Relaxed structures: YAsO

In YAsO, one O atom in 10 was replaced by F, S or Cl. All runs used one cell of 30 atoms, in which the atoms and the lattice relaxed.

YAsO (Cm), relaxed in PBEsol:
{"group": "Cm", "cell": {"a": 5.516, "b": 14.087, "c": 3.909, "beta": 134.84}, "sites": [["As", "2a", 0.0161, 0, 0.5295], ["As", "2a", 0.4961, 0, 0.562], ["O", "4b", 0.4969, 0.25, 0.5107], ["Y", "4b", 0.497, 0.3263, 0.0109]]}

F substituting for O in YAsO (Cm), 1 in 10, relaxed in PBEsol:
30
Lattice="-3.9123 -0.0003 -7.8238 7.8235 -0.0001 -3.9114 1.9556 -6.9876 -5.868" pbc="T T T"
As 5.864 -6.981 -15.552
Y 1.95 -4.635 -13.715
Y 5.868 -4.581 -13.604
O 3.864 -3.496 -13.57
As 5.858 -6.98 -11.656
O 5.9 -3.476 -11.669
Y 4.022 -2.353 -11.655
As 1.949 -6.956 -11.648
F 1.957 -3.494 -11.649
Y 5.869 -4.585 -9.724
O 0.049 -3.496 -9.728
O 3.878 -3.492 -9.741
As -0.003 -0.001 -9.697
Y 1.963 -4.635 -9.583
O 5.848 -3.512 -7.768
O 1.978 -3.512 -7.706
Y 0.032 -2.403 -7.737
Y 3.913 -2.407 -7.737
As -1.95 0 -7.727
As 1.964 -0.008 -7.735
As 5.861 -0.008 -7.728
O 0.001 -3.494 -5.781
Y 1.957 -4.585 -5.75
O 3.948 -3.492 -5.733
O 1.926 -3.476 -3.804
Y -0.03 -2.403 -3.826
Y 3.803 -2.353 -3.819
As 1.952 0 -3.825
As 5.869 -0.032 -3.819
As -0.011 -0.001 -1.864

S substituting for O in YAsO (Cm), 1 in 10, relaxed in PBEsol:
30
Lattice="-3.8806 0.0095 -8.0493 7.8039 0.0053 -4.0452 1.9613 -7.1023 -6.0391" pbc="T T T"
As 5.892 -7.054 -16.119
Y 1.993 -4.697 -14.401
Y 5.882 -4.582 -14.067
O 3.963 -3.479 -14.145
As 0.074 -7.076 -13.771
As 3.895 -7.077 -13.742
As 7.819 -7.085 -13.728
As 5.799 -7.06 -12.006
S 1.979 -3.906 -12.044
O 5.87 -3.564 -12.038
Y 4.034 -2.414 -12.045
Y 5.841 -4.6 -10.069
O 3.921 -3.479 -9.962
O -0.008 -3.486 -9.948
As 3.926 -7.078 -9.762
Y 1.961 -4.712 -9.692
O 5.879 -3.499 -8.12
Y 0.009 -2.463 -7.966
Y 3.916 -2.398 -8.02
O 1.96 -3.503 -7.922
O 3.922 -3.486 -6.081
Y 1.995 -4.598 -5.967
O 0.017 -3.562 -5.994
As 0 -0.084 -5.998
O 1.97 -3.564 -3.999
Y 0.025 -2.458 -4.019
Y 3.806 -2.418 -3.985
As 5.906 0.003 -3.778
As 3.886 -0.028 -2.048
As -0.065 -0.015 -1.901

Cl substituting for O in YAsO (Cm), 1 in 10, relaxed in PBEsol:
30
Lattice="-4.0069 -0.0033 -7.8473 7.9746 -0.0049 -3.9042 1.9862 -7.0482 -5.8799" pbc="T T T"
As 6.004 -7.045 -15.618
Y 1.96 -4.732 -13.862
Y 5.952 -4.65 -13.64
O 3.968 -3.564 -13.626
As 0.02 -7.026 -13.544
As 2.035 -7.038 -11.692
As 5.997 -7.047 -11.687
O 6.045 -3.54 -11.688
Cl 1.962 -3.348 -11.691
Y 4.29 -2.33 -11.673
O -0.039 -3.557 -9.751
Y 5.982 -4.63 -9.746
O 3.988 -3.552 -9.734
As 0.043 -0.03 -9.746
As 3.904 -7.023 -9.637
As 7.978 -7.021 -9.6
Y 1.965 -4.726 -9.514
O 5.956 -3.537 -7.797
Y 3.969 -2.459 -7.763
Y 0.026 -2.449 -7.783
O 1.98 -3.532 -7.734
As 1.975 -0.034 -7.684
As 5.957 -0.039 -7.611
Y 1.957 -4.615 -5.779
O -0.02 -3.52 -5.812
O 3.95 -3.546 -5.795
O 1.893 -3.524 -3.839
Y -0.067 -2.447 -3.841
Y 3.647 -2.311 -3.847
As 0.008 -0.024 -1.859
